Relaxed structures: Fm-3m ZrB12(100) on Pnma Ba3GeO(010)

2 cells of ZrB12(100) on 1 of Ba3GeO(010), with [010] along [001]; the film is strained by +2.7% and +1.6% in the plane and −0.8% along its normal. The learned potential PET-MAD placed the film on the substrate, for up to three pairs of terminations. DFT then relaxed up to 6 Å on each side of the interface, with the rest of the substrate held and the rest of the film rigid, and the same atoms of each slab alone.

The interface (72 B, 30 Ba, 10 Ge, 10 O and 6 Zr atoms), relaxed in r2SCAN+rVV10:
128
Lattice="7.5074 0 0 0 7.5859 0 0 0 51.2" pbc="T T F"
O 4.145 3.684 6.794
Ba 5.199 1.669 6.856
Ba 5.694 5.381 6.963
Ba 2.91 3.92 8.934
Ba 0.664 0.147 9.114
Ge 7.208 3.423 9.092
Ge 3.862 7.307 9.19
Ba 5.333 1.646 11.346
Ba 5.843 5.399 11.322
O 0.057 7.572 11.676
O 3.684 3.782 11.771
Ba 1.61 2.164 12.166
Ba 2.143 5.957 12.166
Ge 3.682 0.236 14.439
Ba 4.296 3.687 14.439
Ge 0.071 4.029 14.439
Ba 6.965 7.48 14.439
Ba 1.61 2.164 16.712
Ba 2.143 5.957 16.712
O 0 0 17.114
O 3.754 3.793 17.114
Ba 5.364 1.629 17.517
Ba 5.897 5.422 17.517
Ba 0.542 0.106 19.789
Ge 7.436 3.557 19.789
Ba 3.212 3.899 19.789
Ge 3.825 7.35 19.789
Ba 5.364 1.629 22.062
Ba 5.897 5.422 22.062
O 0 0 22.465
O 3.754 3.793 22.465
Ba 1.61 2.164 22.867
Ba 2.143 5.957 22.867
Ge 3.682 0.236 25.14
Ba 4.296 3.687 25.14
Ge 0.071 4.029 25.14
Ba 6.965 7.48 25.14
Ba 1.61 2.164 27.413
Ba 2.143 5.957 27.413
O 3.749 3.865 27.776
O 7.49 0.083 27.876
Ba 5.825 5.571 28.148
Ba 5.375 1.828 28.161
Ge 3.665 7.432 30.013
Ge 0.055 3.67 30.083
Ba 0.34 0.264 30.486
Ba 3.258 4.098 30.686
Ba 3.874 0.925 33.022
Ba 6.519 4.625 32.992
O 4.077 3.463 33.119
B 3.835 3.607 34.491
B 6.662 1.301 34.87
B 7.497 7.462 34.863
B 0.875 1.278 34.961
B 0.016 2.694 34.996
B 2.924 5.166 34.959
B 3.752 6.534 34.995
B 4.603 5.189 35.062
B 3.776 2.34 35.712
B 0.02 6.052 35.73
B 3.78 0.366 35.838
B 0.022 4.12 35.813
B 1.493 5.081 35.923
B 2.319 1.357 35.983
B 5.231 1.358 35.953
B 6.053 5.09 36.025
B 5.032 2.642 37.145
B 2.549 2.668 37.144
B 1.301 6.406 37.127
B 6.293 6.444 37.143
B 2.496 0.04 37.154
B 5.092 0.071 37.153
B 1.319 3.837 37.158
B 6.27 3.804 37.178
Zr 0.043 1.328 37.392
Zr 3.777 5.154 37.438
B 3.793 0.039 38.379
B 2.548 1.348 38.409
B 5.021 1.347 38.431
B 3.792 2.651 38.39
B 0.041 3.823 38.395
B 1.274 5.134 38.421
B 6.305 5.137 38.413
B 0.044 6.437 38.385
B 0.044 0.065 39.578
B 1.308 1.347 39.587
B 6.286 1.343 39.579
B 0.04 2.624 39.58
B 3.798 3.858 39.578
B 2.532 5.136 39.579
B 5.062 5.14 39.587
B 3.794 6.417 39.58
B 1.321 0.053 40.824
B 6.271 0.056 40.826
B 1.323 2.638 40.824
B 6.267 2.633 40.825
B 2.517 3.849 40.826
B 5.075 3.846 40.824
B 2.513 6.426 40.825
B 5.076 6.431 40.824
Zr 3.8 1.352 40.906
Zr 0.046 5.145 40.906
B 0.043 0.059 42.065
B 1.322 1.347 42.056
B 6.271 1.346 42.06
B 0.042 2.633 42.059
B 3.796 3.852 42.065
B 2.517 5.139 42.06
B 5.076 5.14 42.056
B 3.796 6.426 42.059
B 3.795 0.034 43.312
B 2.506 1.345 43.321
B 5.092 1.344 43.328
B 3.796 2.663 43.328
B 0.042 3.827 43.312
B 1.339 5.137 43.328
B 6.259 5.138 43.321
B 0.042 6.456 43.328
Zr 0.045 1.352 44.171
Zr 3.799 5.145 44.171
B 2.493 0.024 44.427
B 5.096 0.017 44.424
B 2.475 2.668 44.42
B 5.115 2.672 44.419
B 1.342 3.81 44.424
B 6.247 3.817 44.427
B 1.361 6.465 44.419
B 6.228 6.461 44.42

The strained slab of Fm-3m ZrB12(100) alone (72 B and 6 Zr atoms), relaxed in r2SCAN+rVV10:
78
Lattice="7.5074 0 0 0 7.5859 0 0 0 23.04" pbc="T T F"
B 0.012 0.011 6.809
B 0.849 1.418 6.806
B 6.681 1.418 6.816
B 0.013 2.825 6.81
B 3.766 3.803 6.809
B 2.927 5.21 6.816
B 4.603 5.21 6.806
B 3.767 6.617 6.81
B 3.764 0.464 7.585
B 3.764 2.37 7.585
B 0.01 4.258 7.586
B 0.01 6.164 7.585
B 2.296 1.418 7.79
B 5.233 1.417 7.798
B 1.479 5.21 7.798
B 6.05 5.211 7.789
B 2.49 0.128 8.991
B 5.031 0.121 8.991
B 2.491 2.708 8.99
B 5.031 2.714 8.99
B 1.278 3.914 8.991
B 6.243 3.921 8.991
B 1.278 6.506 8.99
B 6.244 6.501 8.99
Zr 0.009 1.417 9.293
Zr 3.762 5.21 9.293
B 3.761 0.102 10.226
B 3.762 2.733 10.224
B 0.007 3.895 10.225
B 0.008 6.526 10.224
B 2.535 1.418 10.276
B 4.99 1.417 10.269
B 1.236 5.21 10.269
B 6.289 5.211 10.277
B 0.009 0.138 11.432
B 1.273 1.419 11.441
B 6.251 1.415 11.433
B 0.005 2.697 11.433
B 3.763 3.931 11.432
B 2.497 5.208 11.433
B 5.027 5.212 11.441
B 3.759 6.49 11.433
B 1.286 0.126 12.678
B 6.236 0.129 12.679
B 1.288 2.711 12.678
B 6.232 2.706 12.678
B 2.482 3.922 12.679
B 5.04 3.919 12.678
B 2.478 6.499 12.678
B 5.041 6.504 12.678
Zr 3.765 1.425 12.759
Zr 0.011 5.218 12.759
B 0.008 0.132 13.919
B 1.287 1.419 13.909
B 6.236 1.419 13.913
B 0.007 2.705 13.912
B 3.761 3.924 13.919
B 2.482 5.212 13.913
B 5.041 5.212 13.909
B 3.761 6.498 13.912
B 3.76 0.106 15.166
B 2.471 1.418 15.175
B 5.057 1.417 15.182
B 3.761 2.736 15.181
B 0.007 3.899 15.166
B 1.304 5.21 15.182
B 6.224 5.211 15.175
B 0.007 6.529 15.181
Zr 0.01 1.425 16.024
Zr 3.764 5.218 16.024
B 2.458 0.097 16.28
B 5.061 0.089 16.277
B 2.44 2.74 16.273
B 5.08 2.745 16.272
B 1.307 3.882 16.277
B 6.212 3.89 16.28
B 1.326 6.538 16.272
B 6.193 6.533 16.273

The interface (72 B, 30 Ba, 10 Ge, 10 O and 6 Zr atoms), relaxed in r2SCAN+rVV10:
128
Lattice="7.5074 0 0 0 7.5859 0 0 0 51.84" pbc="T T F"
O 4.145 3.684 6.804
Ba 5.199 1.669 6.866
Ba 5.694 5.381 6.974
Ba 2.91 3.92 8.944
Ba 0.664 0.147 9.124
Ge 7.208 3.423 9.102
Ge 3.862 7.307 9.201
Ba 5.843 5.399 11.332
Ba 5.333 1.646 11.356
O 0.057 7.572 11.686
O 3.684 3.782 11.781
Ba 1.61 2.164 12.177
Ba 2.143 5.957 12.177
Ge 3.682 0.236 14.449
Ba 4.296 3.687 14.449
Ge 0.071 4.029 14.449
Ba 6.965 7.48 14.449
Ba 1.61 2.164 16.722
Ba 2.143 5.957 16.722
O 0 0 17.124
O 3.754 3.793 17.124
Ba 5.364 1.629 17.527
Ba 5.897 5.422 17.527
Ba 0.542 0.106 19.8
Ge 7.436 3.557 19.8
Ba 3.212 3.899 19.8
Ge 3.825 7.35 19.8
Ba 5.364 1.629 22.072
Ba 5.897 5.422 22.072
O 0 0 22.475
O 3.754 3.793 22.475
Ba 1.61 2.164 22.877
Ba 2.143 5.957 22.877
Ge 3.682 0.236 25.15
Ba 4.296 3.687 25.15
Ge 0.071 4.029 25.15
Ba 6.965 7.48 25.15
Ba 1.61 2.164 27.423
Ba 2.143 5.957 27.423
O 3.757 3.851 27.746
O 7.48 0.045 27.875
Ba 5.333 1.794 28.21
Ba 5.781 5.53 28.159
Ge 0.101 3.651 30.029
Ge 3.662 7.439 30.161
Ba 0.284 0.114 30.443
Ba 3.282 4.113 30.929
Ba 6.653 4.018 33.019
Ba 3.628 0.889 33.19
O 4.113 3.542 33.45
B 5.554 6.733 35.325
B 5.59 1.034 35.371
B 1.178 2.544 35.387
Zr 3.857 3.885 35.439
B 1.222 5.201 35.402
B 6.793 2.334 35.453
B 6.752 5.429 35.49
B 2.519 6.224 35.635
B 2.487 1.565 35.731
Zr 0.31 0.07 35.813
B 4.085 1.449 36.386
B 6.378 3.875 36.376
B 4.073 6.31 36.392
B 2.723 0.077 36.516
B 1.503 3.872 36.6
B 5.231 0.069 36.761
B 0.216 2.628 36.82
B 0.224 5.121 36.813
B 4.031 2.596 37.717
B 5.254 3.876 37.683
B 4.033 5.167 37.73
B 2.763 3.876 37.784
B 1.587 0.076 37.87
B 6.465 0.074 37.958
B 0.273 1.369 37.954
B 0.278 6.371 37.952
B 2.805 2.573 39.027
B 5.3 2.617 39.007
B 5.304 5.127 39.01
B 2.802 5.171 39.031
B 1.632 1.358 39.089
B 6.473 1.395 39.118
Zr 0.345 3.883 39.145
B 6.481 6.34 39.121
B 1.629 6.381 39.092
Zr 4.04 0.058 39.195
B 1.566 0.078 40.297
B 6.541 0.077 40.306
B 0.298 1.36 40.304
B 4.053 2.589 40.306
B 2.788 3.87 40.306
B 5.32 3.871 40.297
B 4.051 5.153 40.304
B 0.299 6.382 40.306
B 2.803 0.078 41.498
B 5.307 0.076 41.508
B 4.054 1.371 41.502
B 0.299 2.577 41.502
B 1.553 3.869 41.508
B 6.557 3.871 41.498
B 0.3 5.164 41.502
B 4.053 6.37 41.502
Zr 0.304 0.078 42.506
Zr 4.057 3.871 42.506
B 2.802 1.381 42.765
B 5.303 1.386 42.765
B 1.55 2.561 42.764
B 6.553 2.568 42.762
B 1.549 5.179 42.765
B 6.556 5.174 42.765
B 2.799 6.361 42.762
B 5.303 6.354 42.764
B 5.523 0.079 43.945
B 1.769 3.872 43.945
B 2.584 0.078 43.956
B 6.337 3.871 43.956
B 4.054 1.03 44.18
B 0.299 2.923 44.178
B 0.301 4.823 44.18
B 4.053 6.716 44.178
B 1.138 0.077 44.917
B 6.968 0.074 44.909
B 3.214 3.867 44.909
B 4.891 3.87 44.917
B 0.3 1.503 44.969
B 4.055 2.447 44.981
B 4.054 5.296 44.969
B 0.301 6.239 44.981

The strained slab of Fm-3m ZrB12(100) alone (72 B and 6 Zr atoms), relaxed in r2SCAN+rVV10:
78
Lattice="7.5074 0 0 0 7.5859 0 0 0 23.04" pbc="T T F"
B 1.282 2.839 6.759
B 6.78 2.839 6.759
B 1.282 4.937 6.759
B 6.782 4.936 6.759
B 2.482 1.651 6.967
B 5.58 1.65 6.964
B 2.481 6.126 6.969
B 5.583 6.124 6.971
Zr 0.279 0.097 7.074
Zr 4.031 3.887 7.068
B 2.655 0.096 7.728
B 5.409 0.096 7.726
B 4.032 1.498 7.734
B 4.032 6.277 7.734
B 0.278 2.589 8.141
B 1.548 3.888 8.123
B 6.516 3.888 8.124
B 0.278 5.188 8.141
B 4.032 2.559 9.143
B 4.032 5.217 9.143
B 1.603 0.095 9.161
B 6.461 0.094 9.159
B 0.278 1.328 9.225
B 2.809 3.888 9.21
B 5.256 3.888 9.212
B 0.278 6.449 9.225
B 1.598 1.357 10.42
B 6.465 1.353 10.421
B 2.785 2.566 10.419
B 5.279 2.562 10.418
Zr 0.279 3.888 10.43
B 2.783 5.209 10.418
B 5.279 5.214 10.417
B 1.597 6.419 10.42
B 6.467 6.423 10.422
Zr 4.03 0.097 10.499
B 1.546 0.096 11.657
B 6.522 0.095 11.667
B 0.278 1.377 11.665
B 4.033 2.607 11.667
B 2.768 3.888 11.667
B 5.3 3.889 11.657
B 4.032 5.17 11.665
B 0.279 6.4 11.667
B 2.783 0.096 12.859
B 5.287 0.094 12.869
B 4.035 1.388 12.863
B 0.28 2.594 12.862
B 1.534 3.887 12.869
B 6.537 3.889 12.859
B 0.281 5.181 12.863
B 4.033 6.387 12.862
Zr 0.284 0.095 13.867
Zr 4.038 3.888 13.867
B 2.782 1.398 14.126
B 5.283 1.404 14.126
B 1.53 2.578 14.124
B 6.533 2.585 14.123
B 1.529 5.197 14.126
B 6.536 5.191 14.126
B 2.78 6.378 14.123
B 5.284 6.371 14.124
B 2.564 0.096 15.317
B 5.503 0.096 15.306
B 1.749 3.889 15.306
B 6.318 3.889 15.317
B 4.035 1.048 15.541
B 0.28 2.94 15.539
B 0.281 4.841 15.541
B 4.033 6.733 15.539
B 1.118 0.094 16.277
B 6.948 0.092 16.27
B 0.281 1.52 16.33
B 4.035 2.464 16.342
B 3.195 3.885 16.27
B 4.872 3.887 16.277
B 4.034 5.313 16.33
B 0.281 6.257 16.342
